Relaxed point defects in PbSnAs2O8 (C2/m)

Each is one defect in a periodic cell, named by the atoms that it adds and removes. Nearby atoms may have rearranged, and its site needn't be the most stable one. Unless it was free, the lattice is the bulk crystal's, which may come from another functional.

Se in place of one As atom (As15O64Pb8SeSn8, charge -1), loosely relaxed in r2SCAN:
96
Lattice="0 -11.0689 0 -7.8971 -5.5345 -7.5469 8.5531 -5.5345 -7.7194" pbc="T T T"
O 0.77 -15.429 -13.087
As 1.604 -13.936 -13.081
As 1.796 -19.501 -12.988
O 0.9 -9.887 -12.994
O 0.47 -12.682 -12.793
O 0.665 -18.223 -12.749
O -1.476 -16.605 -11.737
O 2.621 -13.998 -11.738
O -1.515 -11.007 -11.749
O 2.856 -8.527 -11.65
Sn 0.506 -16.652 -11.434
Sn 0.464 -11.132 -11.423
O 2.493 -16.74 -11.17
O -1.711 -13.886 -11.152
O -1.601 -8.315 -11.171
O 2.42 -11.386 -11.032
O -3.631 -17.81 -10.072
O 0.445 -15.105 -10.052
O 4.436 -15.135 -10
O 4.529 -12.36 -9.959
O 0.501 -9.582 -10.039
O 4.545 -17.892 -9.911
O -3.703 -12.31 -9.94
O -3.861 -9.525 -9.856
O 5.601 -9.199 -9.877
O 0.206 -17.88 -9.785
As -4.779 -16.559 -9.785
As 3.482 -16.551 -9.815
O -3.96 -15.058 -9.768
As -0.716 -13.855 -9.788
O 0.061 -12.335 -9.784
As -4.772 -10.971 -9.752
As -0.632 -8.31 -9.788
Se 3.416 -11.05 -9.679
O 2.795 -16.485 -8.301
O -1.33 -14.172 -8.267
O 6.931 -13.556 -8.333
O 2.686 -11.667 -8.3
O -1.299 -8.594 -8.286
O 7.176 -8.037 -8.276
O -5.335 -16.895 -8.243
O -5.41 -11.165 -8.224
Pb 4.933 -8.145 -7.776
Pb 4.162 -13.764 -7.713
Pb 8.511 -11.538 -7.717
Pb 0.359 -16.239 -7.647
Pb -3.796 -13.413 -7.574
Pb 0.245 -10.682 -7.573
Pb -3.82 -7.857 -7.619
O 6.089 -10.814 -7.063
O 5.994 -5.763 -7.082
O 1.843 -14.094 -7.004
O -2.182 -11.246 -6.954
O 1.784 -8.658 -7.017
O -2.21 -5.834 -7.017
O -6.312 -8.084 -6.873
O -6.174 -13.684 -6.81
As 5.369 -5.547 -5.551
As 1.246 -13.819 -5.464
O 4.501 -12.454 -5.515
O 0.4 -12.333 -5.456
As -2.855 -10.952 -5.453
As 5.417 -10.99 -5.549
As 1.215 -8.343 -5.482
O 0.377 -6.84 -5.455
As -2.818 -5.497 -5.498
O 4.448 -4.1 -5.462
O -3.597 -15.046 -5.45
O -3.71 -9.471 -5.439
O 4.334 -9.701 -5.297
O 4.308 -6.865 -5.331
O -3.958 -12.259 -5.232
O 0.109 -9.625 -5.173
O -3.989 -6.74 -5.248
O 0.205 -4.089 -5.241
O 2.314 -13.749 -4.163
O 2.208 -8.258 -4.118
O -1.845 -5.554 -4.126
O -1.936 -10.944 -4.043
Sn 4.313 -13.788 -3.925
O -1.662 -13.536 -3.87
Sn -3.69 -13.722 -3.793
Sn 0.054 -11.175 -3.757
Sn 4.189 -8.257 -3.844
Sn -3.958 -8.196 -3.792
Sn 0.144 -5.594 -3.815
O 2.136 -5.434 -3.574
O 2.068 -10.987 -3.549
O -1.973 -8.24 -3.513
O 0.153 -7.083 -2.384
O 0.071 -12.638 -2.349
O -0.191 -9.846 -2.153
O -0.199 -4.328 -2.225
As -1.187 -2.91 -2.243
As -1.002 -8.343 -2.133
Pb 0.054 -0.587 -0.091

Se in place of one As atom (As15O64Pb8SeSn8, atomic moments summing to 0.8 μB), loosely relaxed in r2SCAN:
96
Lattice="0 -11.0689 0 -7.8971 -5.5345 -7.5469 8.5531 -5.5345 -7.7194" pbc="T T T"
O 0.771 -12.432 -13.19
As 1.603 -19.326 -13.144
As 1.619 -13.927 -13.139
O 0.621 -9.67 -13.092
O 0.597 -17.953 -12.953
O 0.497 -15.186 -12.839
O 2.589 -13.899 -11.757
O 2.552 -19.408 -11.748
O -1.38 -11.169 -11.722
O -1.568 -16.697 -11.64
Sn 0.636 -11.103 -11.585
Sn 4.568 -13.759 -11.479
Sn 4.544 -8.361 -11.485
Sn -3.612 -19.348 -11.397
Sn 0.409 -16.63 -11.362
Sn -3.612 -13.883 -11.388
O 2.648 -11.083 -11.435
O 2.405 -16.638 -11.161
O -1.615 -8.423 -11.154
O -1.619 -13.938 -11.119
O 4.564 -15.334 -10.125
O 0.546 -12.556 -10.122
O -3.63 -12.304 -10.051
O 4.445 -9.823 -10.014
O 0.473 -9.746 -10.023
O 4.324 -18.117 -9.885
O -3.638 -17.879 -9.945
As 3.479 -16.635 -9.863
O 0.273 -18.039 -9.819
O 0.253 -15.309 -9.765
As -0.579 -13.806 -9.797
O 4.293 -12.511 -9.828
As -4.755 -11.04 -9.789
O -3.922 -9.548 -9.778
As -0.619 -8.448 -9.788
As -4.76 -16.583 -9.71
O -3.904 -15.091 -9.73
Se 3.286 -11.095 -9.681
O 6.978 -14.127 -8.35
O 2.896 -16.365 -8.314
O -1.2 -13.44 -8.288
O -1.301 -8.654 -8.278
O 6.911 -8.103 -8.339
O -5.425 -16.856 -8.208
O -5.345 -11.343 -8.249
O 3.289 -10.863 -7.973
Pb 8.325 -16.418 -7.788
Pb 4.419 -14.284 -7.638
Pb -3.885 -13.383 -7.569
Pb -0.07 -11.239 -7.645
Pb 4.534 -8.675 -7.643
Pb -3.744 -7.956 -7.597
Pb 0.572 -5.702 -7.581
Pb -7.729 -10.886 -7.496
O 1.984 -13.936 -7.015
O 6.143 -10.823 -6.999
O 1.921 -7.915 -7.003
O -2.175 -5.761 -6.984
O 5.982 -5.319 -7.013
O -6.262 -13.72 -6.936
O -2.294 -11.28 -6.912
O -6.273 -8.731 -6.917
As 1.312 -13.853 -5.499
O 4.565 -12.608 -5.512
As 5.428 -11.122 -5.525
O 0.419 -9.712 -5.485
As 1.292 -8.227 -5.486
As 5.426 -5.601 -5.458
As -2.837 -5.489 -5.477
O 0.317 -12.441 -5.417
As -2.868 -11.014 -5.355
O -3.701 -9.532 -5.36
O 4.565 -7.071 -5.444
O -3.72 -4.012 -5.442
O 4.323 -9.822 -5.284
O -3.92 -6.811 -5.252
O 0.291 -4.151 -5.314
O 0.176 -6.954 -5.207
O 4.314 -4.316 -5.197
O -3.966 -12.307 -5.119
O 2.284 -13.765 -4.119
O -1.772 -11 -4.081
O 2.293 -8.254 -4.127
O -1.907 -5.447 -4.066
Sn 0.238 -11.029 -3.894
Sn 0.077 -5.495 -3.757
O 2.218 -11.051 -3.583
O -1.993 -8.188 -3.491
O 2.081 -5.502 -3.549
O -2.011 -2.708 -3.51
O 0.025 -12.379 -2.355
O 0.135 -9.569 -2.445
As -0.967 -8.286 -2.154
O -0.104 -6.804 -2.159
O -0.038 -4.088 -2.235
As -1.003 -2.661 -2.152
